Relaxed structures from a DFT study of F at the Σ5 (001) twist grain boundary in bcc Mo

They can include metastable forms and reference structures, such as a clean host or a free molecule. Learned potentials proposed many of the starting structures, and made any amorphous part.

A bicrystal and its third vector (FMo164), relaxed in r2SCAN:
165
Lattice="9.9636 0 0.0002 0 9.9636 -0.0006 -1.9837 1.9826 26.2641" pbc="T T T"
Mo 8.543 0.078 -0.001
Mo 5.396 1.914 0
Mo 2.548 2.239 0.392
Mo 6.415 4.727 0.391
Mo 7.527 7.225 0.391
Mo 1.431 9.711 0.392
Mo 3.642 0.342 1.722
Mo 0.343 1.649 1.728
Mo 8.619 5.326 1.724
Mo 5.326 6.626 1.728
Mo 7.367 2.419 1.921
Mo 4.482 3.484 1.946
Mo 1.601 4.551 1.92
Mo 2.382 7.403 1.921
Mo 9.461 8.468 1.947
Mo 6.58 9.532 1.921
Mo 8.488 0.492 3.42
Mo 5.459 1.496 3.414
Mo 2.485 2.451 3.399
Mo 9.466 3.484 3.41
Mo 6.481 4.516 3.399
Mo 3.507 5.473 3.418
Mo 0.475 6.476 3.414
Mo 7.468 7.432 3.402
Mo 4.485 8.465 3.41
Mo 1.497 9.498 3.398
Mo 3.489 0.486 4.942
Mo 0.493 1.503 4.942
Mo 8.469 5.47 4.945
Mo 5.477 6.483 4.942
Mo 7.469 2.487 4.986
Mo 4.485 3.483 4.999
Mo 1.497 4.48 4.99
Mo 2.485 7.469 4.982
Mo 9.466 8.467 5.002
Mo 6.481 9.46 4.995
Mo 9.465 3.484 6.546
Mo 6.476 4.483 6.541
Mo 4.488 8.465 6.546
Mo 1.489 9.466 6.539
Mo 5.476 1.494 6.556
Mo 2.49 2.489 6.551
Mo 3.491 5.471 6.56
Mo 0.498 6.472 6.555
Mo 7.477 7.47 6.554
Mo 8.467 10.455 6.562
Mo 0.497 1.494 8.097
Mo 7.481 2.488 8.115
Mo 8.462 5.481 8.106
Mo 5.478 6.472 8.097
Mo 2.494 7.47 8.101
Mo 3.483 10.46 8.093
Mo 4.488 3.471 8.155
Mo 1.492 4.492 8.152
Mo -0.498 8.459 8.152
Mo 6.479 9.468 8.151
Mo 5.466 1.494 9.694
Mo 2.497 2.523 9.706
Mo -0.485 3.483 9.68
Mo 6.465 4.484 9.676
Mo 3.483 5.443 9.708
Mo 0.514 6.474 9.695
Mo 7.499 7.508 9.718
Mo 4.515 8.464 9.672
Mo 1.466 9.466 9.664
Mo 8.446 10.422 9.721
Mo 2.561 7.455 11.104
Mo 3.419 10.472 11.103
Mo 0.488 1.509 11.163
Mo 7.558 2.562 11.182
Mo 8.389 5.405 11.181
Mo 5.496 6.458 11.162
Mo 4.645 3.35 11.394
Mo 1.333 4.614 11.399
Mo -0.308 8.347 11.374
Mo 6.286 9.583 11.381
Mo 2.432 2.726 12.73
Mo 3.549 5.236 12.729
Mo 7.489 7.694 12.704
Mo 8.454 10.236 12.707
F 2.992 8.967 12.78
Mo -0.487 3.078 13.079
Mo 6.468 4.884 13.08
Mo 4.974 7.79 13.391
Mo 1.007 10.136 13.393
Mo 6.698 2.08 13.541
Mo -0.715 5.881 13.54
Mo 1.692 6.947 13.535
Mo 4.299 10.973 13.531
Mo 1.189 4.779 14.841
Mo 4.798 3.177 14.854
Mo -0.151 8.136 14.884
Mo 6.137 9.788 14.882
Mo 1.931 1.919 15.086
Mo 7.975 3.983 15.107
Mo 4.058 6.04 15.084
Mo 6.966 6.87 15.106
Mo 2.993 8.962 15.067
Mo -0.98 11.056 15.106
Mo 1.968 6.977 16.532
Mo 4.02 10.945 16.533
Mo 6.926 1.98 16.552
Mo -0.014 2.997 16.587
Mo 2.993 3.979 16.605
Mo 6 4.964 16.592
Mo -0.938 5.98 16.553
Mo 4.982 7.977 16.587
Mo 7.977 8.962 16.599
Mo 1.005 9.947 16.591
Mo 4.977 2.984 18.106
Mo 1.006 4.976 18.107
Mo -0.004 7.973 18.11
Mo 2.993 8.959 18.144
Mo 5.987 9.951 18.112
Mo 1.999 1.976 18.163
Mo 7.974 3.977 18.171
Mo 3.989 5.981 18.154
Mo 6.982 6.959 18.168
Mo -0.992 10.963 18.161
Mo 6.974 1.989 19.707
Mo 0.005 2.986 19.717
Mo 2.992 3.976 19.721
Mo 5.983 4.971 19.723
Mo -0.991 5.972 19.714
Mo 1.993 6.971 19.696
Mo 4.984 7.965 19.72
Mo 7.975 8.958 19.718
Mo 1.004 9.954 19.727
Mo 3.99 10.952 19.705
Mo 1.989 1.985 21.318
Mo 4.983 2.983 21.264
Mo 7.984 3.975 21.322
Mo 1.001 4.977 21.271
Mo 3.988 5.969 21.276
Mo 6.971 6.968 21.32
Mo 0.005 7.964 21.265
Mo 3.003 8.956 21.312
Mo 5.98 9.961 21.271
Mo -0.993 10.949 21.28
Mo 6.975 2.005 22.848
Mo 1.994 6.986 22.844
Mo 0.003 2.982 22.855
Mo 2.995 3.956 22.856
Mo 6.016 4.978 22.864
Mo -1.029 5.967 22.866
Mo 4.985 7.966 22.857
Mo 7.977 8.938 22.856
Mo 1.036 9.958 22.866
Mo 3.952 10.947 22.86
Mo 4.987 2.979 24.317
Mo 1.067 5.078 24.342
Mo 3.924 5.865 24.34
Mo 0.005 7.961 24.321
Mo 6.049 10.06 24.342
Mo -1.059 10.847 24.343
Mo 1.846 2.132 24.537
Mo -1.836 3.827 24.535
Mo 6.831 7.114 24.537
Mo 3.143 8.811 24.531
Mo 6.228 4.913 25.873
Mo -1.234 6.026 25.877
Mo 1.244 9.892 25.877
Mo 3.744 11.008 25.873
Mo 1.586 7.034 26.257
Mo -1.576 8.883 26.257

A bicrystal and its third vector (Mo164), relaxed in r2SCAN:
164
Lattice="9.9636 0 0.0007 0 9.9636 -0.0007 -1.9823 1.9823 26.1957" pbc="T T T"
Mo 8.543 0.079 0
Mo 5.397 1.914 0
Mo 3.562 5.06 -0.001
Mo 0.416 6.896 -0.001
Mo 2.547 2.244 0.39
Mo 6.416 4.727 0.391
Mo 7.529 7.226 0.39
Mo 1.434 9.709 0.39
Mo 3.639 0.346 1.725
Mo 0.347 1.645 1.73
Mo 8.621 5.328 1.725
Mo 5.329 6.627 1.73
Mo 7.367 2.424 1.923
Mo 4.481 3.486 1.946
Mo 1.599 4.55 1.922
Mo 2.385 7.406 1.922
Mo 9.463 8.468 1.946
Mo 6.581 9.531 1.922
Mo 8.489 0.494 3.417
Mo 5.459 1.496 3.412
Mo 2.487 2.452 3.4
Mo 9.466 3.485 3.409
Mo 6.481 4.518 3.398
Mo 3.507 5.475 3.416
Mo 0.477 6.478 3.411
Mo 7.468 7.434 3.4
Mo 4.484 8.467 3.408
Mo 1.499 9.5 3.397
Mo 3.489 0.489 4.945
Mo 0.495 1.504 4.942
Mo 8.471 5.471 4.945
Mo 5.477 6.486 4.942
Mo 7.47 2.489 4.986
Mo 4.486 3.486 5.001
Mo 1.499 4.481 4.993
Mo 2.488 7.471 4.986
Mo 9.468 8.468 5.001
Mo 6.481 9.463 4.993
Mo 2.492 2.49 6.549
Mo -0.495 3.487 6.546
Mo 6.474 4.485 6.54
Mo 7.474 7.472 6.549
Mo 4.487 8.468 6.546
Mo 1.493 9.467 6.54
Mo 5.479 1.493 6.551
Mo 3.491 5.476 6.557
Mo 0.497 6.475 6.551
Mo 8.473 10.458 6.557
Mo 0.498 1.494 8.097
Mo 7.477 2.491 8.112
Mo 8.466 5.481 8.104
Mo 5.48 6.476 8.097
Mo 2.495 7.473 8.111
Mo 3.485 10.462 8.103
Mo 4.488 3.476 8.155
Mo 1.495 4.491 8.152
Mo -0.494 8.458 8.154
Mo 6.477 9.473 8.152
Mo 5.481 1.495 9.689
Mo 2.497 2.528 9.698
Mo -0.475 3.484 9.686
Mo 6.458 4.486 9.681
Mo 3.485 5.444 9.699
Mo 0.499 6.477 9.689
Mo 7.479 7.51 9.698
Mo 4.507 8.466 9.686
Mo 1.476 9.468 9.68
Mo 8.467 10.426 9.699
Mo 0.503 1.494 11.152
Mo 7.58 2.556 11.175
Mo 8.367 5.412 11.176
Mo 5.484 6.475 11.152
Mo 2.598 7.538 11.174
Mo 3.385 10.394 11.175
Mo 4.637 3.335 11.367
Mo 1.345 4.634 11.372
Mo -0.345 8.316 11.367
Mo 6.327 9.616 11.372
Mo 2.436 2.736 12.708
Mo 3.55 5.234 12.707
Mo 7.418 7.717 12.708
Mo 8.532 10.216 12.707
Mo -0.414 3.066 13.097
Mo 6.404 4.901 13.098
Mo 4.568 8.047 13.097
Mo 1.422 9.883 13.097
Mo 6.737 2.047 13.489
Mo -0.744 5.916 13.487
Mo 1.755 7.029 13.488
Mo 4.238 10.897 13.487
Mo 4.837 3.134 14.829
Mo 1.155 4.824 14.822
Mo -0.145 8.116 14.828
Mo 6.136 9.806 14.822
Mo 1.933 1.882 15.02
Mo 7.978 3.982 15.044
Mo 4.059 6.077 15.021
Mo 6.915 6.864 15.02
Mo 2.996 8.964 15.043
Mo -0.923 11.059 15.02
Mo 6.947 1.982 16.496
Mo 0.005 3.004 16.509
Mo 2.998 3.979 16.507
Mo 5.989 4.956 16.515
Mo -0.951 5.976 16.497
Mo 1.965 6.964 16.495
Mo 4.987 7.986 16.509
Mo 7.979 8.96 16.507
Mo 1.007 9.937 16.514
Mo 4.031 10.958 16.497
Mo 4.979 2.986 18.041
Mo 1.011 4.974 18.043
Mo -0.003 7.968 18.04
Mo 5.993 9.956 18.043
Mo 2.001 1.982 18.092
Mo 7.978 3.977 18.099
Mo 3.994 5.975 18.084
Mo 6.983 6.964 18.092
Mo 2.997 8.959 18.098
Mo -0.988 10.956 18.084
Mo 6.979 1.989 19.638
Mo 0.007 2.984 19.649
Mo 2.996 3.976 19.645
Mo -0.989 5.971 19.646
Mo 1.997 6.97 19.638
Mo 4.989 7.966 19.649
Mo 7.978 8.958 19.645
Mo 3.993 10.953 19.646
Mo 5.988 4.972 19.656
Mo 1.006 9.954 19.655
Mo 4.989 2.983 21.195
Mo 1.002 4.978 21.201
Mo 3.992 5.968 21.21
Mo 0.007 7.965 21.194
Mo 5.984 9.96 21.201
Mo -0.99 10.949 21.209
Mo 1.992 1.986 21.251
Mo 7.988 3.975 21.253
Mo 6.974 6.968 21.251
Mo 3.006 8.956 21.252
Mo 6.978 2.005 22.779
Mo 0.006 2.982 22.787
Mo 2.999 3.956 22.785
Mo 6.02 4.978 22.798
Mo -1.027 5.966 22.796
Mo 1.996 6.986 22.778
Mo 4.987 7.964 22.787
Mo 7.98 8.938 22.785
Mo 1.039 9.96 22.797
Mo 3.955 10.948 22.796
Mo 4.989 2.979 24.25
Mo 0.007 7.96 24.249
Mo 1.07 5.078 24.273
Mo 3.926 5.865 24.273
Mo 6.052 10.06 24.273
Mo -1.055 10.846 24.272
Mo 1.849 2.136 24.471
Mo -1.834 3.826 24.465
Mo 6.83 7.118 24.471
Mo 3.148 8.808 24.465
Mo 6.23 4.913 25.805
Mo -1.235 6.027 25.806
Mo 1.248 9.895 25.804
Mo 3.747 11.008 25.806

A bicrystal and its third vector (FMo82), relaxed in r2SCAN:
83
Lattice="4.9818 -4.9818 0.0006 4.9818 4.9818 -0.0006 -1.9843 1.981 26.296" pbc="T T T"
Mo 1.434 -0.249 0.393
Mo 2.549 2.239 0.395
Mo 5.321 -3.333 1.726
Mo 3.644 0.343 1.724
Mo 6.583 -0.43 1.921
Mo 7.362 2.419 1.921
Mo 4.481 3.486 1.951
Mo 4.486 -1.498 3.412
Mo 1.499 -0.467 3.399
Mo 8.49 0.492 3.424
Mo 5.457 1.493 3.415
Mo 2.485 2.45 3.402
Mo 5.477 -3.479 4.941
Mo 3.489 0.487 4.942
Mo 6.483 -0.502 4.991
Mo 7.468 2.487 4.982
Mo 4.484 3.485 5.002
Mo 4.486 -1.499 6.546
Mo 1.491 -0.497 6.539
Mo 8.469 0.489 6.567
Mo 5.478 1.492 6.556
Mo 2.495 2.489 6.557
Mo 2.503 -2.494 8.1
Mo 3.478 0.496 8.09
Mo 0.498 1.491 8.096
Mo 6.481 -0.492 8.152
Mo 4.484 3.472 8.157
Mo 4.507 -1.499 9.664
Mo 1.475 -0.498 9.658
Mo 8.452 0.456 9.737
Mo 5.483 1.493 9.681
Mo 2.512 2.525 9.731
Mo 2.549 -2.51 11.094
Mo 3.437 0.514 11.088
Mo 0.501 1.488 11.178
Mo 6.246 -0.382 11.437
Mo 4.72 3.361 11.435
Mo 2.51 2.72 12.719
Mo 3.47 5.238 12.723
F 2.997 -0.994 12.768
Mo 4.886 -2.138 13.38
Mo 1.09 0.135 13.389
Mo 4.328 0.971 13.558
Mo 6.641 2.003 13.558
Mo 6.161 -0.202 14.9
Mo 4.81 3.178 14.904
Mo 2.993 -1.003 15.11
Mo -0.974 1.074 15.134
Mo 1.98 1.903 15.133
Mo 4.974 -1.993 16.622
Mo 1.014 -0.009 16.628
Mo 4.035 0.982 16.571
Mo 6.935 1.996 16.569
Mo 2.994 3.979 16.646
Mo 4.979 2.989 18.148
Mo 2.993 -1.004 18.185
Mo 5.987 -0.011 18.151
Mo -0.993 1.001 18.198
Mo 2.001 1.975 18.205
Mo 3.991 0.989 19.742
Mo 6.975 1.989 19.733
Mo 4.985 -1.998 19.754
Mo 1.003 -0.01 19.76
Mo 2.993 3.975 19.758
Mo 3.003 -1.007 21.349
Mo 5.982 -0.004 21.309
Mo 4.984 2.982 21.3
Mo 3.989 5.967 21.314
Mo 1.988 1.986 21.353
Mo 1.035 -0.005 22.899
Mo 3.954 0.983 22.896
Mo 6.976 2.006 22.879
Mo 0.004 2.983 22.891
Mo 2.994 3.953 22.893
Mo 6.049 0.097 24.378
Mo 4.987 2.979 24.355
Mo 3.925 5.866 24.375
Mo 3.144 -1.15 24.567
Mo 1.849 2.125 24.569
Mo 1.245 -0.075 25.913
Mo 3.75 1.046 25.909
Mo 6.574 2.049 26.286
Mo 3.398 3.909 26.281
